Relaxed structures from a DFT study of Re on Ga's site in GaN (P63mc)

They can include metastable forms and reference structures, such as a clean host or a free molecule. Learned potentials proposed many of the starting structures, and made any amorphous part.

A periodic cell (Ga77N78Re), relaxed in HSE06:
156
Lattice="11.1438 -2.7574 5.1846 -1.592 -8.2721 10.3692 6.3679 -5.5148 -10.3692" pbc="T T T"
N 7.961 -6.436 -8.417
Ga 6.375 -7.363 -7.777
N 6.369 -7.355 -5.823
N 9.55 -7.354 -5.822
N 12.722 -7.361 -5.834
N 4.778 -4.601 -5.817
Ga 6.369 -9.192 -5.186
Ga 4.777 -6.437 -5.182
Ga 7.959 -6.435 -5.185
Ga 11.142 -6.434 -5.183
N 14.327 -6.539 -3.259
N 6.37 -9.191 -3.233
N 9.551 -9.193 -3.23
N 12.725 -9.21 -3.231
N 15.928 -9.213 -3.233
N 4.778 -6.434 -3.231
N 7.958 -6.434 -3.231
N 11.143 -6.433 -3.228
N 3.181 -3.677 -3.239
N 6.36 -3.675 -3.229
Ga 4.783 -10.114 -2.598
Ga 7.96 -10.112 -2.593
Ga 11.136 -10.121 -2.588
Ga 14.326 -10.113 -2.591
Ga 6.368 -7.354 -2.592
Ga 9.548 -7.354 -2.593
Ga 12.714 -7.386 -2.577
Ga 15.938 -7.388 -2.578
Ga 4.769 -4.593 -2.598
Ga 7.946 -4.596 -2.591
N 6.369 -12.869 -0.639
N 4.793 -10.116 -0.649
N 7.965 -10.111 -0.64
N 11.144 -10.114 -0.633
N 14.328 -10.112 -0.635
N 6.369 -7.353 -0.638
N 9.551 -7.353 -0.639
N 12.73 -7.358 -0.633
N 3.188 -7.337 -0.648
N 4.776 -4.59 -0.642
N 7.958 -4.595 -0.638
N 11.136 -4.596 -0.632
N 3.184 -1.838 -0.643
Ga 11.144 -11.951 0.008
Ga 4.778 -11.95 0
Ga 7.96 -11.949 -0.004
Ga 14.325 -11.949 0.008
Ga 3.223 -9.17 -0.018
Ga 6.377 -9.191 -0.001
Ga 9.554 -9.191 -0.001
Ga 12.737 -9.193 0.002
Ga 4.78 -6.425 -0.003
Ga 7.96 -6.433 0
Ga 11.143 -6.434 0.003
Ga 14.326 -6.419 -0.021
Ga 3.184 -3.675 -0.003
Ga 6.367 -3.674 -0.004
Ga 9.548 -3.675 0.003
Ga 1.594 -0.92 -0.004
N 9.549 -14.708 1.948
N 3.278 -9.14 1.927
N 11.147 -11.951 1.969
N 14.324 -11.95 1.969
N 4.774 -11.949 1.957
N 7.959 -11.947 1.951
N 6.391 -9.188 1.952
N 9.557 -9.188 1.952
N 12.738 -9.19 1.952
N 1.593 -6.439 1.957
N 4.79 -6.417 1.951
N 7.963 -6.431 1.954
N 11.143 -6.434 1.956
N 3.184 -3.676 1.953
N 6.371 -3.673 1.95
N 9.551 -3.677 1.954
Ga 6.369 -12.87 2.591
Ga 9.545 -12.872 2.585
Ga 12.736 -12.867 2.618
Ga 4.817 -10.11 2.609
Ga 7.973 -10.11 2.593
Ga 11.147 -10.103 2.587
Ga 14.329 -10.103 2.588
Ga 9.553 -7.35 2.592
Ga 12.738 -7.351 2.589
Ga 3.206 -7.321 2.608
Ga 6.373 -7.35 2.592
Ga 1.594 -4.597 2.592
Ga 4.781 -4.585 2.592
Ga 7.96 -4.594 2.592
Ga 11.147 -4.595 2.587
Ga 3.184 -1.839 2.592
Ga 6.363 -1.838 2.586
N 14.341 -15.635 4.536
N 6.363 -12.869 4.545
N 9.536 -12.873 4.535
N 1.592 -10.11 4.511
N 7.962 -10.109 4.548
N 11.142 -10.093 4.537
N 6.368 -7.352 4.547
N 12.737 -7.353 4.546
N 9.55 -7.347 4.546
N 1.592 -4.596 4.547
N 4.774 -4.598 4.546
N 7.959 -4.593 4.547
N 11.148 -4.599 4.543
N 12.736 -12.866 4.613
N 4.784 -10.111 4.554
N 3.186 -7.347 4.553
Ga 12.736 -14.749 5.165
Ga 4.773 -11.949 5.188
Ga 7.95 -11.948 5.183
Ga 11.105 -11.926 5.165
Ga 3.171 -9.199 5.166
Ga 6.37 -9.188 5.19
Ga 9.549 -9.183 5.185
Ga 12.737 -9.191 5.186
Ga 1.592 -6.435 5.189
Ga 4.777 -6.435 5.19
Ga 7.958 -6.431 5.185
Ga 11.146 -6.435 5.183
Ga 3.183 -3.678 5.184
Ga 6.363 -3.682 5.184
Ga 9.557 -3.684 5.182
N 7.936 -11.945 7.137
N 11.049 -11.896 7.11
N 3.181 -9.193 7.133
N 6.364 -9.188 7.143
N 9.536 -9.174 7.139
N 1.591 -6.434 7.142
N 4.773 -6.44 7.142
N 7.953 -6.432 7.14
N 11.146 -6.441 7.138
Re 12.735 -12.866 7.57
Ga 9.51 -12.867 7.793
Ga 1.59 -10.111 7.769
Ga 4.771 -10.107 7.774
Ga 7.953 -10.107 7.779
Ga 11.123 -10.077 7.792
Ga 0 -7.357 7.773
Ga 3.182 -7.359 7.775
Ga 6.366 -7.353 7.782
Ga 9.545 -7.342 7.78
N 4.778 -10.107 9.732
N 7.957 -10.109 9.735
N 11.141 -10.103 9.737
N 3.186 -7.353 9.733
N 6.368 -7.352 9.737
N 9.549 -7.35 9.735
Ga 11.156 -11.956 10.349
Ga 3.182 -9.193 10.364
Ga 6.366 -9.188 10.376
Ga 9.549 -9.19 10.371
N 11.143 -11.949 12.316
N 6.368 -9.185 12.337
N 9.553 -9.192 12.321
Ga 7.966 -10.113 12.957

A periodic cell (Ga77N78Re, charge +3, net moment 1 μB), relaxed in HSE06:
156
Lattice="11.1438 -2.7574 5.1846 -1.592 -8.2721 10.3692 6.3679 -5.5148 -10.3692" pbc="T T T"
N 7.957 -6.435 -8.413
Ga 6.368 -7.366 -7.757
N 6.371 -7.351 -5.817
N 9.553 -7.352 -5.824
N 12.743 -7.36 -5.831
N 4.783 -4.592 -5.836
Ga 6.378 -9.189 -5.197
Ga 4.777 -6.439 -5.18
Ga 7.962 -6.438 -5.179
Ga 11.132 -6.434 -5.182
N 6.373 -9.188 -3.22
N 9.553 -9.189 -3.232
N 12.737 -9.191 -3.231
N 15.921 -9.194 -3.225
N 4.776 -6.431 -3.232
N 7.96 -6.431 -3.233
N 11.144 -6.433 -3.235
N 3.185 -3.679 -3.232
N 6.368 -3.677 -3.237
Ga 4.776 -10.09 -2.718
Ga 7.975 -10.105 -2.604
Ga 11.143 -10.112 -2.595
Ga 14.31 -10.124 -2.583
Ga 9.551 -7.35 -2.595
Ga 12.712 -7.362 -2.584
Ga 15.841 -7.391 -2.566
Ga 6.37 -7.337 -2.599
Ga 4.778 -4.593 -2.593
Ga 7.959 -4.594 -2.593
N 6.284 -12.852 -0.638
N 4.785 -10.167 -0.576
N 7.965 -10.112 -0.643
N 11.146 -10.112 -0.641
N 14.329 -10.107 -0.635
N 3.191 -7.352 -0.642
N 6.365 -7.352 -0.643
N 9.551 -7.351 -0.641
N 12.739 -7.353 -0.639
N 4.779 -4.596 -0.642
N 7.957 -4.595 -0.64
N 11.144 -4.598 -0.638
N 3.185 -1.834 -0.644
Re 4.771 -11.941 -0.04
Ga 8.047 -11.905 0.026
Ga 11.152 -11.944 -0.005
Ga 14.319 -11.943 -0.015
Ga 9.578 -9.177 0.001
Ga 12.736 -9.189 0.001
Ga 6.455 -9.135 0.029
Ga 4.779 -6.424 0.006
Ga 7.97 -6.423 -0.001
Ga 11.145 -6.435 -0.001
Ga 14.322 -6.434 0.006
Ga 3.191 -3.689 -0.001
Ga 6.368 -3.677 -0.002
Ga 9.55 -3.686 -0.016
Ga 1.598 -1.016 0.03
N 4.774 -11.947 1.83
N 7.962 -11.945 1.948
N 11.141 -11.946 1.95
N 9.549 -14.705 1.953
N 14.322 -11.944 1.963
N 3.178 -9.189 1.952
N 6.375 -9.189 1.955
N 9.55 -9.192 1.951
N 12.734 -9.191 1.954
N 1.59 -6.433 1.953
N 4.777 -6.435 1.954
N 7.963 -6.434 1.951
N 11.144 -6.436 1.953
N 3.183 -3.677 1.95
N 6.368 -3.678 1.952
N 9.553 -3.681 1.96
Ga 6.441 -12.904 2.617
Ga 9.57 -12.876 2.598
Ga 12.725 -12.862 2.579
Ga 7.976 -10.101 2.613
Ga 11.145 -10.105 2.592
Ga 14.326 -10.093 2.585
Ga 4.775 -10.007 2.625
Ga 9.554 -7.353 2.593
Ga 12.736 -7.354 2.589
Ga 3.181 -7.327 2.6
Ga 6.373 -7.328 2.602
Ga 1.593 -4.594 2.592
Ga 4.776 -4.594 2.592
Ga 7.952 -4.6 2.585
Ga 11.144 -4.609 2.584
Ga 3.198 -1.853 2.6
Ga 6.36 -1.848 2.581
N 6.362 -12.863 4.532
N 9.548 -12.87 4.544
N 12.733 -12.869 4.541
N 1.594 -10.113 4.549
N 4.777 -10.117 4.534
N 11.145 -10.108 4.546
N 3.188 -7.356 4.547
N 6.367 -7.355 4.547
N 9.55 -7.355 4.547
N 12.74 -7.352 4.543
N 1.596 -4.594 4.548
N 4.779 -4.595 4.545
N 7.959 -4.593 4.543
N 11.145 -4.603 4.546
N 14.409 -15.62 4.559
N 7.961 -10.112 4.551
Ga 12.644 -14.662 5.211
Ga 4.776 -11.95 5.191
Ga 7.961 -11.945 5.193
Ga 11.119 -11.933 5.189
Ga 14.244 -11.891 5.211
Ga 3.178 -9.189 5.189
Ga 6.376 -9.189 5.193
Ga 9.553 -9.19 5.192
Ga 12.729 -9.182 5.185
Ga 11.145 -6.463 5.188
Ga 1.601 -6.43 5.17
Ga 4.778 -6.432 5.186
Ga 7.957 -6.448 5.188
Ga 9.547 -3.777 5.218
Ga 3.189 -3.678 5.184
Ga 6.361 -3.685 5.19
N 12.731 -14.703 7.131
N 7.958 -11.95 7.139
N 11.145 -11.95 7.138
N 3.185 -9.194 7.136
N 6.365 -9.194 7.139
N 9.551 -9.192 7.147
N 1.598 -6.43 7.141
N 4.776 -6.434 7.139
N 7.961 -6.435 7.14
N 11.143 -6.432 7.14
Ga 0.017 -7.361 7.666
Ga 9.548 -12.869 7.776
Ga 12.722 -12.861 7.794
Ga 1.601 -10.118 7.768
Ga 4.777 -10.114 7.775
Ga 7.957 -10.112 7.774
Ga 11.143 -10.109 7.776
Ga 3.195 -7.359 7.764
Ga 6.366 -7.355 7.772
Ga 9.551 -7.353 7.777
N 4.771 -10.111 9.729
N 7.955 -10.113 9.738
N 11.148 -10.113 9.739
N 3.174 -7.36 9.724
N 6.365 -7.353 9.73
N 9.552 -7.347 9.742
Ga 9.551 -9.193 10.326
Ga 11.141 -11.958 10.357
Ga 3.188 -9.198 10.372
Ga 6.358 -9.19 10.351
N 11.143 -11.954 12.328
N 6.361 -9.187 12.325
N 9.551 -9.188 12.327
Ga 7.942 -10.118 12.847

A periodic cell (Ga77N78Re, charge +4), relaxed in HSE06:
156
Lattice="11.1438 -2.7574 5.1846 -1.592 -8.2721 10.3692 6.3679 -5.5148 -10.3692" pbc="T T T"
N 7.959 -6.435 -8.425
Ga 6.371 -7.351 -7.778
N 6.372 -7.355 -5.827
N 9.546 -7.353 -5.826
N 12.736 -7.357 -5.821
N 4.778 -4.588 -5.829
Ga 6.37 -9.18 -5.178
Ga 9.563 -9.178 -5.187
Ga 4.786 -6.451 -5.186
Ga 7.959 -6.434 -5.186
Ga 11.141 -6.448 -5.208
N 6.369 -9.194 -3.231
N 9.555 -9.192 -3.234
N 12.736 -9.195 -3.231
N 15.922 -9.193 -3.23
N 4.776 -6.437 -3.236
N 7.959 -6.435 -3.232
N 11.145 -6.441 -3.224
N 3.183 -3.682 -3.233
N 6.367 -3.675 -3.229
Ga 4.771 -10.076 -2.581
Ga 7.966 -10.078 -2.581
Ga 11.146 -10.111 -2.592
Ga 14.329 -10.112 -2.597
Ga 6.369 -7.352 -2.591
Ga 9.54 -7.358 -2.603
Ga 12.735 -7.371 -2.607
Ga 15.933 -7.363 -2.602
Ga 4.8 -4.621 -2.582
Ga 7.952 -4.607 -2.602
N 6.369 -12.874 -0.65
N 3.179 -1.835 -0.651
N 4.782 -10.114 -0.637
N 7.958 -10.113 -0.639
N 11.141 -10.11 -0.638
N 14.334 -10.108 -0.642
N 3.19 -7.351 -0.638
N 6.371 -7.352 -0.64
N 12.736 -7.357 -0.643
N 9.549 -7.346 -0.644
N 4.774 -4.595 -0.64
N 7.965 -4.6 -0.644
N 11.241 -4.538 -0.597
Ga 4.769 -11.944 0.01
Ga 7.969 -11.944 0.015
Ga 11.144 -11.946 0.011
Ga 14.319 -11.936 0
Ga 3.197 -9.185 -0.019
Ga 6.37 -9.188 0.004
Ga 9.546 -9.208 0.003
Ga 12.736 -9.229 0.003
Ga 11.136 -6.566 0.037
Ga 14.335 -6.567 0.037
Ga 4.782 -6.436 0
Ga 7.949 -6.44 0.008
Ga 3.185 -3.686 0.012
Ga 6.351 -3.676 0.005
Ga 1.592 -0.919 0.007
N 9.549 -14.708 1.957
N 4.777 -11.951 1.954
N 7.956 -11.951 1.957
N 11.143 -11.95 1.965
N 14.326 -11.948 1.952
N 3.19 -9.188 1.962
N 6.368 -9.191 1.955
N 9.551 -9.194 1.953
N 12.736 -9.188 1.954
N 1.599 -6.431 1.962
N 4.778 -6.431 1.953
N 7.961 -6.432 1.954
N 11.145 -6.44 1.952
N 3.183 -3.674 1.953
N 6.366 -3.675 1.95
N 9.547 -3.672 1.952
Ga 6.369 -12.872 2.592
Ga 9.547 -12.87 2.589
Ga 12.736 -12.867 2.591
Ga 4.791 -10.117 2.582
Ga 7.956 -10.114 2.587
Ga 11.142 -10.111 2.59
Ga 14.33 -10.11 2.591
Ga 6.366 -7.355 2.59
Ga 9.523 -7.375 2.603
Ga 12.736 -7.372 2.617
Ga 3.2 -7.344 2.578
Ga 11.021 -4.666 2.639
Ga 1.593 -4.579 2.583
Ga 4.774 -4.593 2.591
Ga 7.925 -4.607 2.606
Ga 3.181 -1.836 2.591
Ga 6.362 -1.84 2.593
N 6.361 -12.868 4.546
N 4.769 -10.116 4.541
N 7.957 -10.11 4.546
N 3.188 -7.351 4.54
N 6.37 -7.354 4.544
N 9.554 -7.348 4.548
N 1.585 -4.599 4.54
N 4.774 -4.592 4.543
N 7.963 -4.595 4.547
N 11.151 -4.593 4.534
N 14.331 -15.628 4.553
N 9.545 -12.872 4.556
N 12.744 -12.872 4.556
N 11.145 -10.102 4.556
N 12.738 -7.35 4.552
Ga 11.143 -11.95 5.121
Ga 12.732 -14.718 5.168
Ga 4.783 -11.954 5.19
Ga 7.946 -11.946 5.161
Ga 6.381 -9.184 5.18
Ga 9.542 -9.185 5.165
Ga 12.749 -9.19 5.168
Ga 3.301 -9.129 5.222
Ga 1.705 -6.362 5.222
Ga 4.81 -6.413 5.187
Ga 7.96 -6.432 5.188
Ga 11.145 -6.444 5.194
Ga 6.368 -3.679 5.184
Ga 9.543 -3.675 5.197
N 12.735 -14.714 7.148
N 7.954 -11.944 7.145
N 11.144 -11.949 7.131
N 3.188 -9.186 7.137
N 6.367 -9.188 7.135
N 9.546 -9.188 7.146
N 1.599 -6.433 7.137
N 4.772 -6.436 7.136
N 7.959 -6.435 7.139
N 11.144 -6.432 7.138
Ga 9.536 -12.877 7.614
Ga 12.752 -12.877 7.616
Ga 11.145 -10.092 7.616
Ga 1.713 -10.18 7.823
Ga 4.805 -10.12 7.788
Ga 7.95 -10.102 7.763
Ga 3.203 -7.341 7.807
Ga 6.369 -7.346 7.778
Ga 9.55 -7.336 7.767
Ga 0.001 -7.213 7.824
N 4.771 -10.111 9.731
N 7.954 -10.107 9.726
N 3.184 -7.353 9.739
N 9.561 -7.355 9.726
N 6.368 -7.348 9.732
N 12.636 -12.81 9.773
N 11.143 -10.226 9.771
Re 11.143 -11.949 10.344
Ga 7.841 -11.888 10.407
Ga 3.188 -9.183 10.385
Ga 6.335 -9.169 10.377
Ga 9.441 -9.119 10.408
N 11.143 -11.949 12.151
N 6.37 -9.194 12.325
N 9.545 -9.19 12.322
Ga 7.943 -10.102 12.988

A periodic cell (Ga77N78Re, charge +3, net moment 1 μB), relaxed in HSE06:
156
Lattice="11.1438 -2.7574 5.1846 -1.592 -8.2721 10.3692 6.3679 -5.5148 -10.3692" pbc="T T T"
N 7.959 -6.434 -8.423
Ga 6.369 -7.351 -7.779
N 6.371 -7.356 -5.827
N 9.547 -7.354 -5.827
N 12.736 -7.356 -5.822
N 4.779 -4.594 -5.827
Ga 6.365 -9.183 -5.18
Ga 9.559 -9.182 -5.188
Ga 4.783 -6.449 -5.186
Ga 7.959 -6.435 -5.188
Ga 11.141 -6.444 -5.202
N 6.367 -9.194 -3.231
N 9.553 -9.192 -3.236
N 12.735 -9.194 -3.232
N 15.921 -9.194 -3.233
N 4.775 -6.437 -3.234
N 7.959 -6.435 -3.233
N 11.144 -6.441 -3.23
N 3.183 -3.682 -3.228
N 6.366 -3.676 -3.23
Ga 4.772 -10.088 -2.583
Ga 7.963 -10.086 -2.586
Ga 11.145 -10.111 -2.594
Ga 14.328 -10.112 -2.597
Ga 6.368 -7.353 -2.593
Ga 9.543 -7.357 -2.605
Ga 12.733 -7.368 -2.604
Ga 15.932 -7.363 -2.599
Ga 4.793 -4.614 -2.584
Ga 7.954 -4.604 -2.601
N 6.369 -12.874 -0.652
N 3.178 -1.834 -0.652
N 4.78 -10.112 -0.636
N 7.959 -10.111 -0.641
N 11.14 -10.11 -0.64
N 14.33 -10.108 -0.641
N 3.188 -7.352 -0.637
N 6.371 -7.352 -0.641
N 12.731 -7.357 -0.642
N 9.551 -7.343 -0.646
N 4.776 -4.595 -0.639
N 7.964 -4.598 -0.644
N 11.205 -4.538 -0.646
Ga 4.772 -11.947 0.004
Ga 7.966 -11.945 0.008
Ga 11.143 -11.946 0.007
Ga 14.318 -11.939 0.001
Ga 3.194 -9.187 -0.015
Ga 6.37 -9.188 0.002
Ga 9.548 -9.202 0.001
Ga 12.733 -9.219 0.002
Ga 11.136 -6.529 0.027
Ga 14.333 -6.54 0.03
Ga 4.781 -6.435 -0.001
Ga 7.951 -6.437 0.005
Ga 3.185 -3.683 0.005
Ga 6.356 -3.675 0.003
Ga 9.466 -3.635 0.03
Ga 1.59 -0.919 0.006
N 11.145 -6.436 1.949
N 9.55 -14.707 1.954
N 4.778 -11.951 1.952
N 7.957 -11.95 1.954
N 11.143 -11.949 1.961
N 14.326 -11.949 1.954
N 3.19 -9.189 1.962
N 6.369 -9.19 1.954
N 9.552 -9.191 1.952
N 12.735 -9.19 1.954
N 1.598 -6.43 1.958
N 4.778 -6.432 1.952
N 7.961 -6.432 1.953
N 3.184 -3.674 1.951
N 6.368 -3.675 1.951
N 9.552 -3.674 1.954
Ga 6.37 -12.871 2.591
Ga 9.548 -12.869 2.589
Ga 12.735 -12.867 2.592
Ga 4.791 -10.118 2.583
Ga 7.959 -10.112 2.587
Ga 11.142 -10.111 2.591
Ga 14.329 -10.111 2.591
Ga 6.368 -7.354 2.59
Ga 9.533 -7.365 2.599
Ga 12.735 -7.368 2.61
Ga 3.197 -7.345 2.578
Ga 1.592 -4.581 2.58
Ga 4.776 -4.593 2.589
Ga 7.94 -4.603 2.602
Ga 11.076 -4.637 2.615
Ga 3.182 -1.837 2.59
Ga 6.364 -1.839 2.592
N 6.364 -12.869 4.545
N 4.772 -10.117 4.541
N 7.959 -10.11 4.545
N 3.182 -7.353 4.539
N 6.368 -7.355 4.544
N 12.736 -7.35 4.549
N 9.553 -7.349 4.546
N 1.583 -4.599 4.538
N 4.773 -4.594 4.542
N 7.961 -4.596 4.546
N 11.151 -4.592 4.532
N 14.329 -15.628 4.553
N 9.547 -12.87 4.553
N 12.741 -12.871 4.557
N 1.532 -10.1 4.605
N 11.144 -10.105 4.555
Ga 11.143 -11.949 5.141
Ga 12.733 -14.716 5.172
Ga 4.782 -11.956 5.188
Ga 7.951 -11.947 5.168
Ga 6.379 -9.187 5.181
Ga 9.545 -9.186 5.17
Ga 12.745 -9.19 5.17
Ga 3.275 -9.148 5.209
Ga 1.676 -6.376 5.209
Ga 4.8 -6.419 5.184
Ga 7.959 -6.433 5.185
Ga 11.143 -6.438 5.188
Ga 6.368 -3.679 5.183
Ga 9.546 -3.678 5.19
N 12.736 -14.712 7.15
N 7.955 -11.945 7.14
N 11.148 -11.948 7.143
N 3.19 -9.187 7.134
N 6.368 -9.189 7.135
N 9.548 -9.188 7.146
N 1.597 -6.432 7.131
N 4.773 -6.435 7.134
N 7.958 -6.435 7.138
N 11.142 -6.432 7.136
Ga 9.537 -12.878 7.666
Ga 12.754 -12.877 7.652
Ga 11.147 -10.09 7.661
Ga 1.681 -10.157 7.808
Ga 4.798 -10.118 7.784
Ga 7.951 -10.105 7.768
Ga 0.007 -7.262 7.804
Ga 3.199 -7.344 7.796
Ga 6.369 -7.348 7.777
Ga 9.549 -7.339 7.77
N 4.77 -10.111 9.73
N 7.95 -10.108 9.729
N 3.183 -7.353 9.734
N 9.554 -7.352 9.728
N 6.366 -7.349 9.731
N 11.103 -10.18 9.756
Re 11.154 -11.946 10.328
Ga 3.186 -9.185 10.379
Ga 6.342 -9.175 10.375
Ga 9.463 -9.135 10.403
N 11.146 -11.947 12.198
N 6.368 -9.193 12.326
N 9.547 -9.192 12.329
Ga 7.946 -10.104 12.982

A periodic cell (Ga77N78Re, charge +2, net moment 2 μB), relaxed in HSE06:
156
Lattice="11.1438 -2.7574 5.1846 -1.592 -8.2721 10.3692 6.3679 -5.5148 -10.3692" pbc="T T T"
N 7.959 -6.438 -8.417
Ga 6.367 -7.363 -7.767
N 6.369 -7.351 -5.822
N 9.551 -7.353 -5.825
N 12.734 -7.357 -5.828
N 4.782 -4.593 -5.835
Ga 6.375 -9.19 -5.195
Ga 4.776 -6.437 -5.185
Ga 7.96 -6.437 -5.184
Ga 11.133 -6.434 -5.183
N 6.374 -9.188 -3.23
N 9.553 -9.19 -3.232
N 12.736 -9.191 -3.232
N 15.919 -9.195 -3.232
N 4.776 -6.433 -3.234
N 7.961 -6.432 -3.234
N 11.143 -6.434 -3.233
N 3.185 -3.68 -3.234
N 6.368 -3.678 -3.236
Ga 4.776 -10.087 -2.67
Ga 7.969 -10.106 -2.6
Ga 11.143 -10.111 -2.595
Ga 14.315 -10.119 -2.588
Ga 9.551 -7.352 -2.595
Ga 12.721 -7.359 -2.587
Ga 15.874 -7.379 -2.578
Ga 6.37 -7.342 -2.601
Ga 4.778 -4.595 -2.595
Ga 7.96 -4.595 -2.595
N 6.355 -12.86 -0.632
N 4.775 -10.127 -0.632
N 7.962 -10.11 -0.641
N 11.145 -10.111 -0.641
N 14.329 -10.108 -0.639
N 6.365 -7.352 -0.645
N 9.551 -7.352 -0.641
N 12.737 -7.353 -0.639
N 3.187 -7.35 -0.643
N 4.779 -4.597 -0.642
N 7.958 -4.596 -0.641
N 11.144 -4.598 -0.639
N 3.189 -1.838 -0.645
Re 4.775 -11.95 -0.062
Ga 8.026 -11.921 0.019
Ga 11.152 -11.946 -0.003
Ga 14.323 -11.945 -0.011
Ga 9.568 -9.182 -0.001
Ga 12.735 -9.19 -0.001
Ga 6.426 -9.148 0.019
Ga 4.777 -6.427 0.002
Ga 7.966 -6.427 -0.003
Ga 11.144 -6.436 -0.002
Ga 14.325 -6.435 0.001
Ga 3.19 -3.687 -0.002
Ga 6.368 -3.677 -0.003
Ga 9.551 -3.685 -0.013
Ga 1.602 -0.992 0.018
N 4.775 -11.95 1.877
N 3.184 -3.678 1.95
N 9.549 -14.705 1.953
N 7.962 -11.947 1.953
N 11.142 -11.948 1.951
N 14.322 -11.945 1.955
N 3.181 -9.191 1.953
N 6.371 -9.191 1.953
N 9.55 -9.193 1.951
N 12.734 -9.191 1.952
N 1.591 -6.435 1.953
N 4.776 -6.436 1.952
N 7.96 -6.437 1.951
N 11.143 -6.436 1.953
N 6.367 -3.678 1.952
N 9.551 -3.684 1.955
Ga 6.413 -12.894 2.606
Ga 9.563 -12.873 2.597
Ga 12.729 -12.863 2.585
Ga 4.776 -10.059 2.606
Ga 7.97 -10.105 2.605
Ga 11.144 -10.107 2.592
Ga 14.325 -10.099 2.584
Ga 9.552 -7.354 2.591
Ga 12.736 -7.354 2.588
Ga 3.182 -7.339 2.597
Ga 6.369 -7.341 2.597
Ga 1.593 -4.596 2.59
Ga 4.775 -4.596 2.591
Ga 7.951 -4.602 2.584
Ga 11.143 -4.606 2.584
Ga 3.193 -1.849 2.596
Ga 6.36 -1.845 2.585
N 6.363 -12.865 4.535
N 9.55 -12.869 4.546
N 12.733 -12.866 4.545
N 1.594 -10.113 4.548
N 4.777 -10.117 4.535
N 7.96 -10.111 4.549
N 11.144 -10.108 4.546
N 3.187 -7.355 4.546
N 6.367 -7.355 4.546
N 9.55 -7.353 4.546
N 12.738 -7.351 4.543
N 1.595 -4.595 4.545
N 4.776 -4.596 4.544
N 7.955 -4.596 4.542
N 11.144 -4.597 4.545
N 14.339 -15.617 4.552
Ga 12.668 -14.679 5.204
Ga 4.776 -11.949 5.189
Ga 7.96 -11.945 5.189
Ga 11.127 -11.937 5.188
Ga 14.27 -11.904 5.204
Ga 3.182 -9.191 5.185
Ga 6.371 -9.191 5.188
Ga 9.552 -9.19 5.189
Ga 12.73 -9.184 5.184
Ga 11.143 -6.452 5.185
Ga 1.6 -6.431 5.173
Ga 4.777 -6.433 5.184
Ga 7.957 -6.445 5.186
Ga 3.186 -3.678 5.183
Ga 6.36 -3.682 5.187
Ga 9.541 -3.748 5.204
N 12.732 -14.705 7.138
N 7.958 -11.949 7.138
N 11.144 -11.949 7.14
N 3.186 -9.194 7.135
N 6.367 -9.194 7.138
N 9.551 -9.192 7.144
N 1.599 -6.432 7.139
N 4.777 -6.434 7.137
N 7.961 -6.435 7.139
N 11.143 -6.434 7.138
Ga 0.021 -7.366 7.699
Ga 9.549 -12.869 7.775
Ga 12.727 -12.863 7.788
Ga 1.601 -10.119 7.767
Ga 4.778 -10.113 7.775
Ga 7.959 -10.112 7.775
Ga 11.143 -10.11 7.778
Ga 3.195 -7.358 7.768
Ga 6.367 -7.355 7.772
Ga 9.551 -7.355 7.777
N 4.774 -10.111 9.729
N 7.958 -10.112 9.738
N 11.146 -10.112 9.74
N 3.184 -7.358 9.725
N 6.367 -7.353 9.729
N 9.553 -7.351 9.739
Ga 9.552 -9.192 10.348
Ga 11.142 -11.956 10.359
Ga 3.19 -9.196 10.37
Ga 6.361 -9.19 10.356
N 11.145 -11.957 12.325
N 6.361 -9.189 12.324
N 9.552 -9.192 12.343
Ga 7.939 -10.123 12.883
